Relaxed structures from a DFT study of Co on W's site beside a vacancy of Se in free-standing monolayer 2H-WSe2

They can include metastable forms and reference structures, such as a clean host or a free molecule. Learned potentials proposed many of the starting structures, and made any amorphous part.

A slab (CoSe71W35, charge -1, net moment 2 μB), relaxed in r2SCAN+rVV10:
107
Lattice="19.7951 0 0 -9.8975 17.143 0 0 0 19" pbc="T T F"
Se 3.264 1.921 7.821
Se 16.529 1.922 7.82
Se -1.659 4.809 7.783
Se 1.658 4.809 7.782
Se 0 7.659 7.842
Se -6.58 13.3 7.832
Se 6.58 13.301 7.833
Se 9.897 13.276 7.827
Se -8.239 16.129 7.79
Se 8.241 16.132 7.792
Se -4.939 16.178 7.825
Se 4.939 16.179 7.825
Se 6.582 1.916 7.867
Se 9.897 1.913 7.884
Se 13.211 1.916 7.867
Se 4.943 4.765 7.87
Se 8.243 4.758 7.892
Se 11.55 4.758 7.892
Se 14.851 4.766 7.87
Se -3.303 7.631 7.864
Se 3.303 7.63 7.864
Se 6.595 7.61 7.884
Se 9.897 7.604 7.892
Se 13.199 7.61 7.884
Se 8.242 10.449 7.876
Se 11.553 10.449 7.875
Se -4.946 10.467 7.872
Se -1.65 10.492 7.862
Se 1.65 10.492 7.862
Se 4.946 10.468 7.873
Se -3.293 13.332 7.862
Se 0 13.345 7.865
Se 3.293 13.333 7.862
Se -1.65 16.201 7.869
Se 1.649 16.201 7.869
Se -0.001 1.723 8.01
Co 9.901 16.775 9.324
W -1.558 2.957 9.41
W 1.555 2.957 9.41
W 3.301 0.002 9.455
W 6.576 0.002 9.519
W 9.897 0.005 9.538
W 13.218 0.002 9.519
W 16.492 0.004 9.456
W 8.233 2.85 9.547
W 4.906 2.858 9.514
W 11.561 2.85 9.547
W 14.887 2.858 9.514
W -3.274 5.718 9.521
W 0 5.729 9.479
W 3.273 5.718 9.521
W 6.583 5.709 9.548
W 13.21 5.709 9.548
W -4.943 8.568 9.542
W -1.65 8.586 9.521
W 1.649 8.586 9.521
W 4.942 8.568 9.542
W -6.592 11.425 9.532
W -3.299 11.432 9.532
W 0 11.44 9.529
W 3.298 11.432 9.532
W 6.592 11.426 9.532
W 9.897 11.409 9.527
W 8.242 14.232 9.477
W 11.554 14.23 9.476
W -4.958 14.284 9.51
W -1.651 14.293 9.529
W 1.651 14.293 9.529
W 4.958 14.285 9.51
W 9.897 5.704 9.558
W 8.242 8.557 9.551
W 11.552 8.557 9.55
Se -8.347 16.263 11.017
Se 8.349 16.267 11.017
Se 3.135 1.912 11.111
Se 16.658 1.913 11.112
Se 6.547 1.9 11.191
Se 9.897 1.902 11.208
Se 13.246 1.9 11.191
Se -1.587 4.744 11.172
Se 1.585 4.744 11.172
Se 4.909 4.747 11.191
Se 14.884 4.748 11.191
Se 8.233 4.751 11.214
Se 11.56 4.751 11.214
Se -3.281 7.613 11.194
Se -0.001 7.616 11.168
Se 3.28 7.612 11.194
Se 6.585 7.612 11.214
Se 9.897 7.611 11.218
Se 13.209 7.612 11.213
Se -4.945 10.48 11.201
Se -1.648 10.483 11.194
Se 1.647 10.483 11.194
Se 4.945 10.48 11.201
Se 8.245 10.474 11.201
Se 11.55 10.474 11.201
Se -6.61 13.347 11.183
Se -3.31 13.345 11.187
Se 0 13.345 11.195
Se 3.31 13.345 11.187
Se 6.611 13.348 11.183
Se 9.898 13.333 11.164
Se -4.993 16.2 11.163
Se -1.667 16.199 11.191
Se 1.667 16.2 11.191
Se 4.993 16.2 11.164

A slab (CoSe71W35, charge -1, net moment 4 μB), relaxed in r2SCAN+rVV10:
107
Lattice="19.7951 0 0 -9.8975 17.143 0 0 0 19" pbc="T T F"
Se 3.286 1.869 7.83
Se 6.599 1.905 7.835
Se 9.898 1.904 7.835
Se 13.196 1.905 7.836
Se 16.509 1.869 7.83
Se -1.654 4.827 7.767
Se 1.655 4.827 7.768
Se 4.941 4.769 7.849
Se 8.247 4.759 7.838
Se 11.548 4.759 7.838
Se 14.854 4.769 7.849
Se 6.599 7.618 7.835
Se 9.897 7.614 7.838
Se 13.196 7.618 7.835
Se -3.307 7.651 7.825
Se 3.307 7.65 7.825
Se -4.944 10.476 7.832
Se -1.645 10.485 7.831
Se 1.645 10.485 7.831
Se 4.944 10.476 7.832
Se 8.245 10.467 7.837
Se 11.55 10.467 7.837
Se -6.581 13.31 7.825
Se -3.289 13.325 7.836
Se 0 13.335 7.832
Se 3.288 13.325 7.836
Se 6.58 13.31 7.825
Se 9.897 13.309 7.833
Se -4.91 16.159 7.81
Se -1.644 16.19 7.837
Se 1.644 16.19 7.837
Se 4.909 16.159 7.81
Se 0 7.632 7.856
Se -8.236 16.182 7.881
Se 8.235 16.181 7.881
W 9.897 0.002 9.501
Se -0.001 1.592 9.498
W 4.951 2.845 9.5
W 14.844 2.845 9.501
W 8.25 2.852 9.501
W 11.545 2.852 9.501
W 1.841 3.079 9.5
W 17.953 3.08 9.5
W 0 5.7 9.5
W 6.6 5.717 9.501
W 9.897 5.71 9.502
W 13.195 5.717 9.501
W -3.286 5.769 9.5
W 3.286 5.769 9.5
W -4.95 8.58 9.501
W -1.664 8.593 9.501
W 1.664 8.593 9.501
W 4.95 8.58 9.501
W 8.246 8.565 9.501
W 11.549 8.565 9.501
W -6.586 11.418 9.5
W -3.293 11.425 9.501
W 0 11.435 9.501
W 3.292 11.424 9.501
W 6.586 11.418 9.5
W 9.897 11.414 9.5
W -8.214 14.234 9.499
W 8.214 14.233 9.499
W -4.937 14.274 9.5
W -1.643 14.283 9.501
W 1.643 14.283 9.501
W 4.936 14.274 9.5
Co 9.897 16.433 9.498
W -6.51 17.09 9.499
W -3.296 17.136 9.501
W 3.296 17.136 9.501
W 6.509 17.089 9.499
Se 0 7.631 11.145
Se -8.237 16.183 11.115
Se 8.236 16.182 11.115
Se 3.285 1.868 11.17
Se 6.598 1.905 11.166
Se 9.897 1.904 11.168
Se 13.197 1.905 11.166
Se 16.51 1.868 11.169
Se -1.654 4.826 11.233
Se 1.654 4.826 11.232
Se 4.941 4.769 11.153
Se 8.247 4.759 11.165
Se 11.548 4.759 11.165
Se 14.855 4.769 11.153
Se 6.599 7.618 11.167
Se 9.897 7.614 11.165
Se 13.196 7.618 11.167
Se -3.307 7.65 11.177
Se 3.307 7.65 11.177
Se -4.944 10.477 11.169
Se -1.645 10.485 11.171
Se 1.645 10.485 11.171
Se 4.944 10.477 11.169
Se 8.245 10.468 11.164
Se 11.55 10.468 11.164
Se -6.582 13.311 11.175
Se -3.29 13.326 11.165
Se 0 13.335 11.169
Se 3.289 13.325 11.165
Se 6.581 13.311 11.175
Se 9.897 13.31 11.165
Se -4.911 16.16 11.19
Se -1.645 16.19 11.165
Se 1.644 16.19 11.165
Se 4.911 16.159 11.19

A slab (CoSe71W35, charge -1, net moment 2 μB), relaxed in HSE06:
107
Lattice="19.7233 0 0 -9.8616 17.0809 0 0 0 19" pbc="T T F"
Se 3.37 1.898 7.78
Se 6.61 1.898 7.84
Se 9.869 1.895 7.838
Se 13.136 1.896 7.838
Se 16.403 1.864 7.807
Se 1.663 4.735 7.808
Se 11.506 4.748 7.839
Se -1.654 4.769 7.785
Se 8.229 4.751 7.837
Se -3.293 7.612 7.829
Se 3.29 7.604 7.826
Se 6.58 7.599 7.838
Se 9.865 7.598 7.842
Se 13.148 7.599 7.839
Se -4.929 10.443 7.84
Se -1.641 10.433 7.835
Se 1.635 10.43 7.835
Se 4.919 10.428 7.838
Se 8.216 10.442 7.84
Se 11.507 10.446 7.842
Se -6.561 13.282 7.821
Se -3.282 13.281 7.842
Se -0.004 13.277 7.838
Se 3.269 13.269 7.839
Se 6.541 13.254 7.822
Se -4.908 16.123 7.832
Se -1.636 16.126 7.835
Se 1.632 16.123 7.838
Se 4.884 16.1 7.826
Se 4.943 4.765 7.856
Se 14.792 4.757 7.852
Se 0.005 7.564 7.865
Se 9.862 13.292 7.852
Se 8.169 16.119 7.881
Se -8.235 16.185 7.916
W 3.387 0.081 9.5
Se 0.012 1.525 9.499
W 4.968 2.842 9.5
W 11.503 2.847 9.501
W 14.776 2.836 9.501
W 1.903 2.924 9.5
W 8.24 2.854 9.501
W 17.856 2.997 9.5
W -0.001 5.631 9.5
W -3.28 5.734 9.5
W 3.277 5.734 9.5
W 6.596 5.707 9.501
W 9.866 5.698 9.501
W 13.142 5.703 9.501
W -4.931 8.548 9.501
W -1.654 8.542 9.5
W 1.66 8.541 9.5
W 4.927 8.537 9.501
W 8.219 8.548 9.501
W 11.509 8.547 9.501
W -6.567 11.396 9.5
W -3.28 11.382 9.5
W -0.004 11.379 9.5
W 3.274 11.374 9.501
W 6.557 11.376 9.501
W 9.86 11.388 9.501
W -8.164 14.221 9.5
W -4.932 14.224 9.5
W -1.637 14.233 9.501
W 1.633 14.226 9.501
W 4.912 14.21 9.501
W 8.147 14.189 9.5
Co 9.808 16.362 9.5
W -3.266 17.071 9.5
W -0.001 17.076 9.501
W 3.269 17.071 9.501
W 6.469 17.075 9.501
Se 4.942 4.765 11.144
Se 14.792 4.757 11.149
Se 0.005 7.564 11.136
Se 9.862 13.293 11.149
Se 8.17 16.119 11.119
Se -8.235 16.186 11.084
Se 3.37 1.898 11.22
Se 6.609 1.898 11.161
Se 9.869 1.895 11.163
Se 13.136 1.896 11.163
Se 16.403 1.864 11.194
Se 1.663 4.735 11.192
Se 11.506 4.748 11.162
Se -1.654 4.769 11.215
Se 8.229 4.751 11.164
Se -3.293 7.612 11.171
Se 3.29 7.603 11.175
Se 6.58 7.599 11.163
Se 9.865 7.598 11.16
Se 13.148 7.599 11.163
Se -4.929 10.443 11.161
Se -1.641 10.433 11.165
Se 1.634 10.43 11.166
Se 4.919 10.428 11.163
Se 8.216 10.442 11.161
Se 11.507 10.446 11.159
Se -6.561 13.282 11.179
Se -3.282 13.282 11.158
Se -0.005 13.276 11.163
Se 3.269 13.269 11.162
Se 6.541 13.255 11.18
Se -4.908 16.123 11.168
Se -1.636 16.126 11.166
Se 1.632 16.123 11.164
Se 4.884 16.1 11.176

A slab (CoSe71W35, charge -1, net moment 2 μB), relaxed in HSE06:
107
Lattice="19.7233 0 0 -9.8616 17.0809 0 0 0 19" pbc="T T F"
Se 3.246 1.904 7.838
Se 16.478 1.904 7.837
Se -1.661 4.821 7.776
Se 1.661 4.821 7.776
Se 0 7.65 7.845
Se 9.862 13.214 7.84
Se -8.199 16.063 7.799
Se -4.913 16.114 7.835
Se 4.913 16.114 7.835
Se 8.197 16.062 7.798
Se 6.558 1.908 7.876
Se 9.862 1.906 7.893
Se 13.166 1.909 7.876
Se 4.925 4.748 7.878
Se 8.214 4.74 7.903
Se 11.509 4.741 7.903
Se 14.798 4.748 7.877
Se -3.295 7.611 7.874
Se 3.295 7.612 7.874
Se 6.572 7.581 7.896
Se 9.862 7.574 7.904
Se 13.151 7.582 7.896
Se -4.929 10.431 7.884
Se 4.929 10.431 7.884
Se 8.212 10.407 7.891
Se 11.511 10.407 7.891
Se -1.646 10.461 7.873
Se 1.645 10.461 7.873
Se -6.56 13.248 7.853
Se 6.56 13.247 7.852
Se -3.283 13.284 7.875
Se 0 13.299 7.876
Se 3.283 13.284 7.875
Se -1.642 16.141 7.88
Se 1.643 16.141 7.88
Se 0 1.759 8
Co 9.86 16.674 9.349
W -1.539 2.986 9.397
W 1.538 2.987 9.397
W 6.554 0.002 9.527
W 9.862 0.007 9.545
W 13.169 0.002 9.527
W 4.888 2.849 9.517
W 14.835 2.849 9.517
W -3.263 5.704 9.525
W 0 5.727 9.473
W 3.263 5.704 9.525
W -1.644 8.562 9.526
W 1.644 8.562 9.526
W -6.567 11.378 9.544
W -3.288 11.392 9.541
W 0 11.403 9.537
W 3.288 11.392 9.541
W 6.566 11.377 9.544
W 9.861 11.36 9.541
W -4.937 14.234 9.521
W -1.645 14.241 9.538
W 1.645 14.241 9.538
W 4.937 14.234 9.52
W 8.226 14.164 9.491
W 11.497 14.165 9.492
W -6.571 17.055 9.462
W 6.572 17.055 9.462
W 8.203 2.838 9.553
W 11.52 2.838 9.553
W 6.558 5.686 9.555
W 9.862 5.681 9.565
W 13.166 5.686 9.555
W -4.926 8.54 9.551
W 4.926 8.54 9.551
W 8.213 8.521 9.561
W 11.51 8.521 9.561
Se -8.301 16.193 11.037
Se 8.299 16.191 11.038
Se 3.11 1.906 11.094
Se 16.613 1.906 11.094
Se 6.521 1.895 11.193
Se 9.862 1.896 11.211
Se 13.203 1.895 11.193
Se -1.576 4.744 11.172
Se 1.575 4.745 11.172
Se 4.888 4.728 11.193
Se 8.203 4.732 11.217
Se 11.521 4.732 11.217
Se 14.835 4.728 11.193
Se -3.268 7.589 11.196
Se 0 7.596 11.168
Se 3.268 7.589 11.197
Se 6.56 7.581 11.219
Se 9.862 7.578 11.224
Se 13.163 7.581 11.219
Se -4.926 10.441 11.21
Se -1.641 10.448 11.198
Se 1.641 10.448 11.198
Se 4.925 10.44 11.21
Se 8.213 10.429 11.209
Se 11.51 10.429 11.209
Se -6.587 13.294 11.188
Se -3.297 13.297 11.194
Se 0 13.298 11.201
Se 3.297 13.297 11.194
Se 6.586 13.293 11.188
Se 9.861 13.268 11.184
Se -4.967 16.141 11.171
Se -1.66 16.142 11.195
Se 1.66 16.142 11.195
Se 4.967 16.141 11.171

A slab (CoSe71W35, charge -1, net moment 4 μB), relaxed in HSE06:
107
Lattice="19.7233 0 0 -9.8616 17.0809 0 0 0 19" pbc="T T F"
Se 3.28 1.857 7.84
Se 6.577 1.896 7.837
Se 9.862 1.895 7.836
Se 13.146 1.896 7.837
Se 16.442 1.857 7.839
Se 8.218 4.741 7.839
Se 11.505 4.741 7.839
Se -1.653 4.82 7.769
Se 1.653 4.821 7.769
Se -3.296 7.627 7.826
Se 3.296 7.627 7.826
Se 6.575 7.589 7.838
Se 9.862 7.585 7.839
Se 13.148 7.589 7.838
Se -4.925 10.437 7.834
Se -1.639 10.447 7.833
Se 1.639 10.447 7.833
Se 4.925 10.437 7.834
Se 8.214 10.426 7.841
Se 11.509 10.426 7.841
Se -6.555 13.257 7.83
Se -3.276 13.274 7.838
Se 0 13.285 7.835
Se 3.275 13.274 7.838
Se 6.555 13.257 7.83
Se 9.862 13.254 7.835
Se -4.885 16.097 7.814
Se -1.636 16.128 7.838
Se 1.636 16.128 7.838
Se 4.885 16.097 7.814
Se 4.924 4.752 7.852
Se 14.799 4.752 7.852
Se 0 7.606 7.859
Se -8.193 16.114 7.884
Se 8.193 16.114 7.885
W 9.862 0 9.499
Se 0 1.604 9.502
W 4.939 2.834 9.499
W 8.221 2.841 9.499
W 11.502 2.841 9.499
W 14.784 2.834 9.5
W 1.838 3.082 9.5
W 17.884 3.082 9.5
W 0 5.684 9.5
W 6.577 5.695 9.5
W 9.862 5.688 9.5
W 13.146 5.695 9.5
W -3.278 5.754 9.5
W 3.278 5.754 9.5
W -4.933 8.549 9.5
W 4.933 8.549 9.5
W 8.217 8.531 9.5
W 11.506 8.531 9.5
W -1.659 8.562 9.5
W 1.659 8.563 9.5
W -6.559 11.372 9.501
W -3.28 11.381 9.5
W 0 11.393 9.5
W 3.28 11.381 9.5
W 6.559 11.372 9.5
W 9.862 11.369 9.501
W -4.913 14.219 9.5
W -1.636 14.23 9.5
W 1.636 14.23 9.5
W 4.913 14.219 9.5
W 8.189 14.164 9.501
W 11.534 14.164 9.501
Co 9.862 16.364 9.501
W -6.482 17.016 9.5
W 6.482 17.016 9.5
W -3.278 17.072 9.499
W 3.278 17.072 9.499
Se 4.924 4.752 11.147
Se 14.799 4.752 11.147
Se 0 7.606 11.141
Se -8.192 16.114 11.118
Se 8.192 16.114 11.117
Se 3.281 1.857 11.16
Se 6.578 1.896 11.162
Se 9.861 1.895 11.162
Se 13.145 1.896 11.162
Se 16.442 1.857 11.161
Se 8.218 4.74 11.16
Se 11.505 4.74 11.16
Se -1.653 4.821 11.231
Se 1.653 4.821 11.231
Se -3.296 7.627 11.174
Se 3.296 7.627 11.174
Se 6.575 7.589 11.162
Se 9.862 7.584 11.161
Se 13.148 7.589 11.162
Se -4.925 10.437 11.166
Se -1.639 10.447 11.167
Se 1.639 10.447 11.167
Se 4.925 10.437 11.166
Se 8.214 10.426 11.16
Se 11.509 10.426 11.16
Se -6.554 13.257 11.171
Se -3.275 13.274 11.162
Se 0 13.285 11.165
Se 3.275 13.274 11.162
Se 6.554 13.257 11.171
Se 9.861 13.253 11.167
Se -4.884 16.097 11.186
Se -1.636 16.129 11.161
Se 1.635 16.129 11.161
Se 4.884 16.097 11.186

A slab (CoSe71W35, charge -1), relaxed in HSE06:
107
Lattice="19.7233 0 0 -9.8616 17.0809 0 0 0 19" pbc="T T F"
Se 3.338 1.926 7.798
Se 16.383 1.926 7.797
Se -1.666 4.725 7.838
Se 1.665 4.724 7.839
Se -3.287 7.595 7.848
Se 3.285 7.595 7.849
Se -4.916 10.426 7.847
Se -1.636 10.426 7.847
Se 1.635 10.426 7.847
Se 4.915 10.426 7.847
Se 8.21 10.438 7.841
Se 11.511 10.438 7.84
Se -6.528 13.248 7.799
Se 6.527 13.248 7.799
Se -3.269 13.274 7.843
Se -0.001 13.276 7.846
Se 3.267 13.274 7.842
Se 9.861 13.282 7.826
Se -8.141 16.109 7.815
Se -4.888 16.123 7.818
Se -1.631 16.131 7.842
Se 1.63 16.131 7.842
Se 4.886 16.123 7.818
Se 8.14 16.11 7.815
Se 6.592 1.91 7.853
Se 9.861 1.904 7.853
Se 13.129 1.91 7.852
Se 4.938 4.772 7.869
Se 8.221 4.756 7.855
Se 11.5 4.756 7.855
Se 14.784 4.772 7.869
Se -0.001 7.559 7.874
Se 6.574 7.6 7.854
Se 9.861 7.599 7.855
Se 13.147 7.6 7.853
Se -0.001 1.433 9.012
Co 9.862 16.29 9.358
W 9.861 -0.001 9.511
W 3.391 0.077 9.469
W 16.33 0.077 9.469
W 1.805 2.895 9.515
W 4.944 2.857 9.511
W 8.226 2.858 9.515
W 11.495 2.858 9.515
W 14.778 2.857 9.511
W 17.917 2.895 9.514
W -0.001 5.634 9.518
W -3.28 5.722 9.526
W 3.279 5.722 9.527
W 6.587 5.71 9.52
W 9.861 5.703 9.517
W 13.135 5.71 9.519
W -4.925 8.539 9.515
W -1.652 8.536 9.516
W 1.65 8.536 9.516
W 4.924 8.539 9.516
W 8.215 8.552 9.511
W 11.507 8.552 9.511
W -6.558 11.385 9.499
W -3.275 11.379 9.507
W -0.001 11.379 9.51
W 3.274 11.379 9.507
W 6.556 11.386 9.499
W 9.861 11.39 9.488
W -8.133 14.202 9.458
W -4.925 14.22 9.489
W -1.635 14.234 9.506
W 1.634 14.234 9.506
W 4.923 14.22 9.489
W 8.132 14.203 9.458
W -3.27 17.073 9.503
W 3.269 17.073 9.503
Se -8.245 16.185 11.01
Se 8.244 16.187 11.009
Se 9.861 13.317 11.108
Se 3.328 1.893 11.202
Se 6.588 1.898 11.167
Se 9.861 1.899 11.175
Se 13.134 1.898 11.167
Se 16.393 1.894 11.202
Se -1.651 4.731 11.202
Se 1.649 4.731 11.203
Se 4.94 4.763 11.17
Se 8.223 4.753 11.181
Se 11.499 4.753 11.181
Se 14.782 4.763 11.17
Se -3.288 7.605 11.189
Se -0.001 7.562 11.158
Se 3.286 7.605 11.19
Se 6.578 7.607 11.178
Se 9.861 7.607 11.172
Se 13.144 7.607 11.178
Se -4.925 10.441 11.169
Se -1.639 10.434 11.175
Se 1.638 10.434 11.176
Se 4.923 10.441 11.169
Se 8.219 10.458 11.159
Se 11.503 10.458 11.159
Se -6.558 13.281 11.167
Se -3.283 13.284 11.159
Se -0.001 13.281 11.169
Se 3.282 13.284 11.159
Se 6.557 13.282 11.167
Se -4.921 16.124 11.156
Se -1.64 16.129 11.172
Se 1.638 16.129 11.172
Se 4.919 16.124 11.156

A slab (CoSe71W35, charge -2, net moment 1 μB), relaxed in r2SCAN+rVV10:
107
Lattice="19.7951 0 0 -9.8975 17.143 0 0 0 19" pbc="T T F"
Se 3.382 1.897 7.77
Se 6.631 1.903 7.836
Se 9.897 1.901 7.836
Se 13.163 1.903 7.836
Se 16.412 1.897 7.772
Se -1.662 4.735 7.805
Se 1.661 4.735 7.805
Se 8.254 4.771 7.835
Se 11.541 4.771 7.835
Se -3.3 7.625 7.824
Se 3.299 7.625 7.823
Se 6.601 7.633 7.836
Se 9.897 7.635 7.841
Se 13.193 7.633 7.836
Se -4.941 10.475 7.837
Se -1.643 10.462 7.832
Se 1.642 10.462 7.832
Se 4.94 10.475 7.838
Se 8.247 10.496 7.84
Se 11.548 10.496 7.839
Se -6.572 13.325 7.814
Se -3.285 13.322 7.838
Se 0 13.32 7.835
Se 3.285 13.322 7.839
Se 6.571 13.326 7.814
Se -4.911 16.172 7.823
Se -1.638 16.181 7.832
Se 1.638 16.181 7.833
Se 4.91 16.172 7.825
Se 4.958 4.779 7.853
Se 14.836 4.779 7.854
Se 0 7.577 7.861
Se 9.897 13.368 7.858
Se -8.226 16.239 7.906
Se 8.225 16.239 7.907
W 3.43 0.079 9.5
W 16.365 0.078 9.501
Se -0.001 1.509 9.5
W 4.984 2.847 9.5
W 14.811 2.847 9.501
W 1.916 2.915 9.499
W 8.263 2.864 9.5
W 11.531 2.864 9.501
W 17.878 2.916 9.5
W 0 5.636 9.499
W -3.283 5.746 9.5
W 3.283 5.746 9.499
W 6.615 5.731 9.5
W 9.897 5.724 9.501
W 13.179 5.732 9.501
W -4.942 8.572 9.5
W -1.662 8.564 9.499
W 1.661 8.564 9.499
W 4.941 8.572 9.5
W 8.245 8.589 9.501
W 11.549 8.589 9.501
W -6.584 11.437 9.5
W -3.285 11.417 9.5
W 0 11.415 9.5
W 3.284 11.417 9.5
W 6.583 11.437 9.501
W 9.897 11.446 9.501
W -8.162 14.281 9.5
W -4.938 14.268 9.5
W -1.639 14.279 9.5
W 1.638 14.279 9.501
W 4.937 14.268 9.501
W 8.161 14.281 9.501
Co 9.897 16.393 9.5
W -3.275 17.128 9.5
W 0 17.134 9.501
W 3.274 17.128 9.501
Se 4.957 4.779 11.146
Se 14.837 4.779 11.147
Se 0 7.577 11.137
Se 9.898 13.368 11.143
Se -8.226 16.239 11.093
Se 8.226 16.239 11.094
Se 3.381 1.898 11.228
Se 6.631 1.903 11.165
Se 9.897 1.902 11.165
Se 13.163 1.903 11.166
Se 16.413 1.898 11.23
Se -1.661 4.736 11.194
Se 1.661 4.735 11.193
Se 8.253 4.771 11.166
Se 11.541 4.771 11.167
Se -3.299 7.625 11.176
Se 3.299 7.624 11.175
Se 6.601 7.633 11.164
Se 9.897 7.635 11.161
Se 13.194 7.633 11.165
Se -4.94 10.475 11.163
Se -1.643 10.462 11.168
Se 1.642 10.462 11.168
Se 4.94 10.474 11.163
Se 8.247 10.496 11.162
Se 11.548 10.496 11.162
Se -6.571 13.326 11.187
Se -3.285 13.322 11.162
Se 0 13.319 11.166
Se 3.284 13.321 11.163
Se 6.571 13.325 11.187
Se -4.911 16.172 11.176
Se -1.639 16.18 11.169
Se 1.638 16.18 11.17
Se 4.911 16.172 11.178

A slab (CoSe71W35, charge -2, net moment 3 μB), relaxed in r2SCAN+rVV10:
107
Lattice="19.7951 0 0 -9.8975 17.143 0 0 0 19" pbc="T T F"
Se -1.651 4.841 7.749
Se 3.357 1.905 7.787
Se 6.627 1.907 7.841
Se 9.913 1.903 7.84
Se 13.213 1.899 7.841
Se 1.656 4.767 7.805
Se 8.261 4.765 7.839
Se 11.56 4.759 7.843
Se 3.3 7.634 7.824
Se 6.603 7.623 7.839
Se 9.904 7.621 7.843
Se 13.201 7.622 7.839
Se -3.307 7.655 7.828
Se -4.949 10.488 7.837
Se -1.651 10.483 7.833
Se 1.636 10.477 7.832
Se 4.933 10.464 7.836
Se 8.244 10.476 7.841
Se 11.549 10.48 7.842
Se -6.591 13.334 7.822
Se -3.297 13.335 7.841
Se -0.009 13.331 7.835
Se 3.274 13.313 7.84
Se 6.556 13.294 7.821
Se 9.896 13.332 7.846
Se 4.877 16.137 7.789
Se -4.926 16.181 7.824
Se -1.645 16.189 7.835
Se 1.636 16.183 7.841
Se 16.544 1.852 7.856
Se 4.955 4.78 7.854
Se 14.865 4.764 7.852
Se 0.005 7.62 7.858
Se -8.257 16.243 7.905
Se 8.2 16.16 7.888
W 3.404 0.066 9.5
Se -0.01 1.534 9.498
W 11.561 2.85 9.504
W 14.863 2.84 9.502
W 4.974 2.853 9.501
W 8.271 2.861 9.504
W 1.878 2.95 9.499
W -1.796 3.116 9.499
W -0.008 5.688 9.5
W 6.616 5.724 9.503
W 9.908 5.714 9.504
W 13.206 5.719 9.503
W -3.279 5.772 9.501
W 3.282 5.759 9.501
W -4.95 8.588 9.503
W -1.661 8.59 9.502
W 1.665 8.586 9.502
W 4.942 8.568 9.503
W 8.25 8.574 9.504
W 11.555 8.573 9.504
W -6.591 11.439 9.503
W -3.295 11.43 9.503
W -0.008 11.43 9.503
W 3.28 11.413 9.503
W 6.573 11.41 9.503
W 9.895 11.426 9.503
W 8.174 14.223 9.501
W -8.202 14.274 9.501
W -4.952 14.282 9.502
W -1.647 14.289 9.503
W 1.632 14.275 9.504
W 4.917 14.265 9.503
Co 9.849 16.395 9.499
W 6.454 17.041 9.501
W -3.286 17.133 9.502
W -0.004 17.14 9.504
W 3.292 17.121 9.503
Se 16.546 1.852 11.146
Se 4.953 4.78 11.149
Se 0.005 7.618 11.144
Se -8.257 16.245 11.092
Se 8.201 16.162 11.111
Se 3.355 1.905 11.213
Se 6.625 1.907 11.164
Se 9.913 1.903 11.169
Se 13.214 1.899 11.166
Se 1.655 4.766 11.194
Se 8.26 4.765 11.168
Se 11.561 4.76 11.165
Se 14.867 4.764 11.153
Se 3.299 7.633 11.179
Se 6.603 7.623 11.167
Se 9.904 7.621 11.165
Se 13.202 7.622 11.168
Se -3.306 7.654 11.176
Se -4.949 10.488 11.169
Se -1.651 10.482 11.172
Se 1.636 10.476 11.173
Se 4.933 10.464 11.17
Se 8.244 10.476 11.165
Se 11.549 10.481 11.164
Se -6.592 13.336 11.182
Se -3.298 13.335 11.164
Se -0.01 13.33 11.171
Se 3.275 13.313 11.167
Se 6.557 13.295 11.184
Se 9.897 13.334 11.156
Se 4.879 16.138 11.217
Se -4.929 16.182 11.179
Se -1.647 16.189 11.172
Se 1.636 16.183 11.166
Se -1.65 4.839 11.251
